Relaxed surfaces of Y3CoO6 (R-3)

Miller indices refer to the conventional cell with roughly a = 9.1 Å, c = 10.9 Å. A slab's termination, or an adsorbate's site, needn't be the most stable one. Unless it was free, the lattice is the bulk crystal's, which may come from another functional.

A (21-34) slab (12 Co, 72 O and 36 Y atoms), relaxed in r2SCAN+rVV10:
120
Lattice="6.3725 0 0 0.7968 20.5105 0 0 0 25.8776" pbc="T T F"
O 4.089 10.402 7.812
O 5.485 12.65 7.84
O 1.367 20.382 7.871
O 2.143 2.475 7.973
Y 4.234 2.972 8.004
O 5.653 4.698 8.007
O 2.222 7.072 7.999
O 6.093 16.92 7.957
Y 6.517 6.634 8.116
Y 3.31 12.558 8.078
O 3.421 14.707 8.125
Y 2.286 9.287 8.248
Co 5.856 10.865 8.184
Co 2.314 0.475 8.32
O 6.377 8.915 8.325
Y 5.669 14.844 8.323
Y 1.459 18.221 8.346
O 1.384 11.317 8.372
O 3.498 19.168 8.441
O 4.148 0.937 8.514
Y 4.654 17.734 9.492
Y 5.883 0.501 9.652
O 3.614 4.284 9.697
O 0.951 14.381 9.727
O 5.117 6.692 9.81
O 2.523 16.864 9.764
Co 5.434 4.793 9.941
O 1.723 0.893 10.014
O 5.797 2.886 10.043
Y 1.66 3.155 9.973
Y 2.949 6.421 9.969
O 5.566 11.002 9.997
Co 2.837 14.971 9.98
O 0.928 5.381 10.137
O 6.556 18.854 10.091
O 2.968 8.727 10.185
O 3.167 12.981 10.203
O 4.715 15.491 10.233
Y 5.255 8.856 10.342
Y 1.016 12.246 10.417
O 4.206 18.656 11.545
O 4.833 0.535 11.699
O 0.525 8.393 11.745
Y 4.2 11.721 11.698
Y 6.321 15.132 11.688
O 2.053 10.881 11.846
Y 2.624 0.247 11.881
O 5.143 4.93 11.873
O 2.226 15.253 11.875
Y 2.271 17.53 11.929
Co 6.027 19.136 11.944
O 2.538 2.617 11.992
Co 2.401 8.963 12.041
Y 4.8 2.738 12.133
O 6.055 12.944 12.082
O 2.728 6.977 12.165
Y 0.575 6.191 12.316
O 4.29 9.505 12.313
O 6.432 17.294 12.277
O 1.509 19.628 12.309
O 0.091 2.328 13.565
Y 3.805 5.642 13.562
O 3.668 12.716 13.568
O 5.117 15.05 13.601
O 1.653 4.857 13.713
Y 5.953 9.096 13.745
Co 1.979 2.871 13.837
O 5.495 19.399 13.796
O 1.842 9.217 13.886
Co 5.522 13.208 13.934
Y 2.906 14.814 13.948
O 2.328 0.953 14.032
O 5.61 6.903 14.005
Y 1.756 11.586 13.997
O 2.952 17.091 14.003
O 3.856 3.441 14.132
Y 0.181 0.113 14.18
O 5.92 11.298 14.179
Y 5.229 17.212 14.189
O 0.971 13.688 14.333
Y 5.498 2.978 15.536
Y 4.161 20.097 15.461
O 6.835 16.853 15.645
O 1.412 3.107 15.692
O 3.453 6.453 15.741
O 2.011 19.363 15.675
O 4.956 8.948 15.835
O 4.993 13.49 15.786
O 5.187 0.832 15.88
Y 1.431 5.413 15.908
Co 5.319 7.04 15.936
Y 2.72 8.679 15.904
O 2.658 10.94 15.864
Co 2.34 17.373 15.898
O 5.636 5.142 16.068
O 2.654 15.48 16.113
O 0.767 7.55 16.18
Y 4.869 11.332 16.225
O 4.226 17.963 16.151
Y 6.896 14.61 16.385
O 6.605 10.896 17.364
O 1.679 13.176 17.437
O 2.996 0.516 17.505
Y 3.718 14.123 17.532
Y 2.095 2.547 17.629
O 4.375 2.918 17.552
Co 2.066 11.359 17.557
Y 5.88 17.5 17.555
Co 4.896 0.969 17.693
Y 4.236 5.2 17.761
O 1.756 17.637 17.753
Y 1.868 19.786 17.799
O 2.158 4.762 17.878
O 5.1 7.136 17.871
Y 6.519 8.861 17.874
O 2.238 9.358 17.905
O 5.456 15.424 17.921
O 3.811 11.962 18.007
O 6.065 19.694 18.038
O 0.291 1.431 18.065

A (0001) slab (12 Co, 72 O and 36 Y atoms), relaxed in r2SCAN+rVV10 with the first 42 atoms held:
120
Lattice="9.2895 0 0 0 16.0898 0 0 0 25.6243" pbc="T T F"
Co 4.645 2.682 11.091
Co 0 10.727 11.091
O 8.659 1.581 11.797
O 3.591 6.708 11.797
O 6.329 7.801 11.797
O 4.014 9.626 11.797
O 8.236 14.753 11.797
O 1.684 15.846 11.797
O 5.238 1.196 12.194
O 3.061 2.91 12.194
O 5.634 3.939 12.194
O 0.594 9.241 12.194
O 7.706 10.955 12.194
O 0.99 11.983 12.194
Y 0.836 3.205 12.51
Y 7.002 5.719 12.51
Y 1.452 7.166 12.51
Y 5.48 11.25 12.51
Y 2.357 13.764 12.51
Y 6.096 15.211 12.51
Co 0 0 12.812
Co 4.645 8.045 12.812
Y 3.193 0.879 13.114
Y 6.932 2.326 13.114
Y 3.809 4.84 13.114
Y 7.838 8.924 13.114
Y 2.287 10.371 13.114
Y 8.454 12.885 13.114
O 8.3 4.106 13.43
O 1.583 5.135 13.43
O 8.696 6.849 13.43
O 3.655 12.151 13.43
O 6.228 13.18 13.43
O 4.051 14.894 13.43
O 7.605 0.244 13.827
O 1.053 1.337 13.827
O 5.276 6.464 13.827
O 2.96 8.289 13.827
O 5.698 9.382 13.827
O 0.631 14.509 13.827
Co 0 5.363 14.533
Co 4.645 13.408 14.533
Co 0.015 -0.001 7.847
O 3.972 15.038 8.444
O 8.252 3.969 8.467
O 1.707 5.132 8.465
O 8.621 6.897 8.508
O 3.609 12.054 8.485
O 6.347 13.217 8.479
O 7.676 0.226 8.55
O 1.02 1.287 8.568
O 0.618 14.577 8.581
O 5.325 6.384 8.82
O 2.834 8.282 8.839
O 5.727 9.466 8.818
Y 5.438 0.363 9.073
Y 2.255 3.203 9.104
Y 1.645 12.538 9.139
Y 6.255 4.532 9.17
Y 0.751 8.384 9.235
Y 6.87 11.193 9.187
Co 9.284 5.357 9.398
Co 4.648 13.414 9.391
Y 3.291 6.319 9.584
Y 6.81 7.748 9.592
Y 3.803 10.064 9.587
Y 8.41 2.177 9.673
Y 7.851 14.231 9.677
Y 2.33 15.774 9.677
O 3.664 1.445 9.909
O 6.202 2.372 9.93
O 4.077 4.095 9.918
O 1.527 10.52 9.936
O 8.756 12.241 9.943
O 8.287 9.549 9.955
O 0.638 3.696 10.416
O 2.931 13.712 10.421
O 5.741 14.808 10.41
O 7.656 5.557 10.465
O 1.025 6.608 10.474
O 5.254 11.915 10.468
O 3.549 1.282 15.214
O 6.358 2.378 15.203
O 4.035 4.174 15.156
O 8.264 9.482 15.151
O 1.633 10.533 15.159
O 8.652 12.394 15.209
O 0.533 3.849 15.681
O 7.762 5.569 15.688
O 1.003 6.541 15.67
O 5.212 11.995 15.707
O 3.088 13.718 15.695
O 5.625 14.645 15.715
Y 6.96 0.315 15.947
Y 1.438 1.859 15.947
Y 5.486 6.026 16.037
Y 2.479 8.342 16.033
Y 5.998 9.771 16.04
Y 0.879 13.913 15.951
Co 4.641 2.676 16.233
Co 0.006 10.733 16.226
Y 2.419 4.897 16.437
Y 8.538 7.706 16.389
Y 7.644 3.552 16.485
Y 3.035 11.558 16.454
Y 7.035 12.887 16.52
Y 3.851 15.727 16.551
O 3.563 6.623 16.807
O 6.456 7.808 16.785
O 3.965 9.706 16.804
O 8.671 1.513 17.043
O 2.942 2.873 17.145
O 5.68 4.036 17.139
O 0.669 9.193 17.117
O 8.269 14.802 17.057
O 1.613 15.863 17.074
O 5.317 1.052 17.18
O 7.582 10.957 17.159
O 1.037 12.121 17.157
Co 9.275 0.001 17.778

A (21-34) slab (18 Co, 108 O and 54 Y atoms), relaxed in r2SCAN+rVV10 with the first 60 atoms held:
180
Lattice="6.3725 0 0 0.7968 20.5105 0 0 0 31.7809" pbc="T T F"
Y 3.785 5.668 13.553
Y 5.902 9.072 13.646
O 3.73 12.664 13.557
O 5.173 15.028 13.641
O 0.113 2.322 13.655
O 1.648 4.836 13.743
O 1.813 9.227 13.829
O 5.512 19.412 13.83
Co 1.991 2.893 13.923
Co 5.576 13.148 13.923
Y 2.966 14.772 13.877
O 5.64 6.884 14.016
Y 1.813 11.524 13.968
O 2.966 17.069 14.016
O 2.334 0.949 14.102
O 3.869 3.464 14.191
O 5.979 11.268 14.204
Y 5.25 17.224 14.199
Y 0.197 0.117 14.292
O 1.049 13.633 14.288
O 3.332 6.616 15.525
Y 4.184 20.131 15.521
Y 5.503 3.024 15.614
O 4.774 8.98 15.609
O 6.883 16.784 15.623
O 2.047 19.299 15.711
O 1.414 3.179 15.797
Y 2.567 8.724 15.845
O 5.113 13.364 15.797
Y 1.415 5.476 15.936
Co 5.177 7.1 15.89
Co 2.389 17.355 15.89
O 5.241 0.836 15.984
O 2.568 11.021 15.984
O 2.732 15.412 16.07
O 5.58 5.22 16.172
Y 4.851 11.176 16.167
O 4.268 17.927 16.158
O 0.65 7.585 16.256
Y 0.595 14.58 16.26
O 2.933 0.568 17.493
Y 3.785 14.083 17.489
O 4.376 2.932 17.577
O 6.485 10.736 17.59
Y 5.902 17.487 17.582
O 1.648 13.251 17.679
Y 2.169 2.676 17.813
O 4.715 7.316 17.765
O 1.813 17.642 17.764
Co 4.779 1.052 17.858
Co 1.991 11.307 17.858
Y 1.813 19.939 17.903
O 2.169 4.973 17.952
O 2.334 9.364 18.038
O 5.64 15.299 17.951
Y 4.453 5.128 18.135
O 3.869 11.879 18.126
O 5.979 19.683 18.14
O 0.252 1.537 18.224
Y 6.569 8.532 18.228
O 4.077 10.411 7.779
O 5.476 12.661 7.823
O 1.369 20.393 7.913
O 2.137 2.46 8.022
Y 4.227 2.952 8.027
O 5.647 4.67 8.004
O 2.21 7.062 7.965
Y 3.299 12.571 8.031
O 6.091 16.936 7.983
Y 6.508 6.602 8.093
Co 5.848 10.869 8.143
O 3.414 14.722 8.11
Y 2.27 9.28 8.2
O 6.366 8.909 8.274
O 1.376 11.319 8.325
Y 5.657 14.864 8.321
Co 2.318 0.472 8.365
Y 1.462 18.237 8.374
O 4.154 0.924 8.548
O 3.503 19.164 8.46
Y 4.661 17.752 9.531
Y 5.889 0.513 9.699
O 3.611 4.277 9.708
O 0.946 14.393 9.719
O 5.105 6.68 9.778
O 2.53 16.874 9.79
Co 5.432 4.78 9.947
Y 2.936 6.408 9.937
Y 1.674 3.14 10.031
O 5.566 10.995 9.955
Co 2.835 14.981 9.969
O 1.736 0.883 10.068
O 5.803 2.882 10.089
O 0.925 5.369 10.13
O 2.952 8.722 10.138
O 6.571 18.864 10.129
O 3.154 12.987 10.16
O 4.713 15.485 10.243
Y 5.244 8.842 10.275
Y 1.006 12.249 10.371
Y 4.193 11.727 11.62
O 4.207 18.667 11.584
O 4.833 0.541 11.737
O 0.509 8.368 11.685
Y 6.333 15.131 11.688
O 2.05 10.881 11.787
O 5.153 4.922 11.871
O 2.24 15.249 11.861
Y 2.623 0.26 11.956
Co 2.384 8.956 11.978
Y 2.267 17.554 11.955
Co 6.035 19.15 11.984
O 2.552 2.623 12.06
O 2.717 6.981 12.123
O 6.052 12.928 12.054
Y 4.826 2.732 12.214
O 4.268 9.517 12.238
Y 0.581 6.159 12.321
O 6.434 17.289 12.285
O 1.507 19.637 12.375
O 3.272 15.074 19.406
O 6.087 4.684 19.543
Y 3.401 8.041 19.46
O 4.717 17.422 19.496
Y 5.528 11.468 19.567
O 4.303 1.273 19.727
O 1.265 7.219 19.658
O 1.43 11.577 19.721
Co 1.598 5.244 19.803
Y 1.359 13.94 19.824
Co 5.116 15.56 19.797
Y 2.512 17.156 19.826
O 5.201 9.278 19.91
O 2.539 19.461 19.92
O 1.932 3.319 19.993
O 5.522 13.659 20.044
O 3.473 5.832 20.096
Y 4.819 19.579 20.093
Y 6.161 2.473 20.161
O 6.944 16.044 20.197
Y 2.976 1.951 21.41
Y 5.11 5.358 21.506
O 6.438 19.226 21.538
O 0.828 1.214 21.621
O 1.03 5.478 21.643
O 3.057 8.831 21.651
O 4.551 11.318 21.692
O 2.246 13.317 21.713
O 4.581 15.847 21.652
O 4.788 3.205 21.826
Y 1.046 7.792 21.844
Co 4.922 9.421 21.834
Y 2.308 11.06 21.75
Co 1.943 19.73 21.811
O 5.249 7.521 22.003
O 2.249 17.837 21.991
O 6.743 9.923 22.073
Y 4.465 13.687 22.082
O 3.832 20.318 22.062
Y 6.49 16.958 22.25
O 6.201 13.276 23.233
O 1.276 15.547 23.321
Co 1.664 13.728 23.415
Y 3.317 16.474 23.407
O 2.606 2.881 23.456
O 3.988 5.291 23.507
Y 5.494 19.846 23.46
Co 4.507 3.331 23.638
Y 1.712 4.92 23.581
Y 0.683 1.629 23.75
Y 3.846 7.599 23.688
O 1.364 19.989 23.67
O 1.772 7.138 23.816
O 4.707 9.53 23.777
Y 6.128 11.248 23.754
O 1.845 11.74 23.759
O 5.06 17.775 23.797
O 3.41 14.317 23.868
O 4.878 1.539 23.958
O 6.278 3.789 24.001
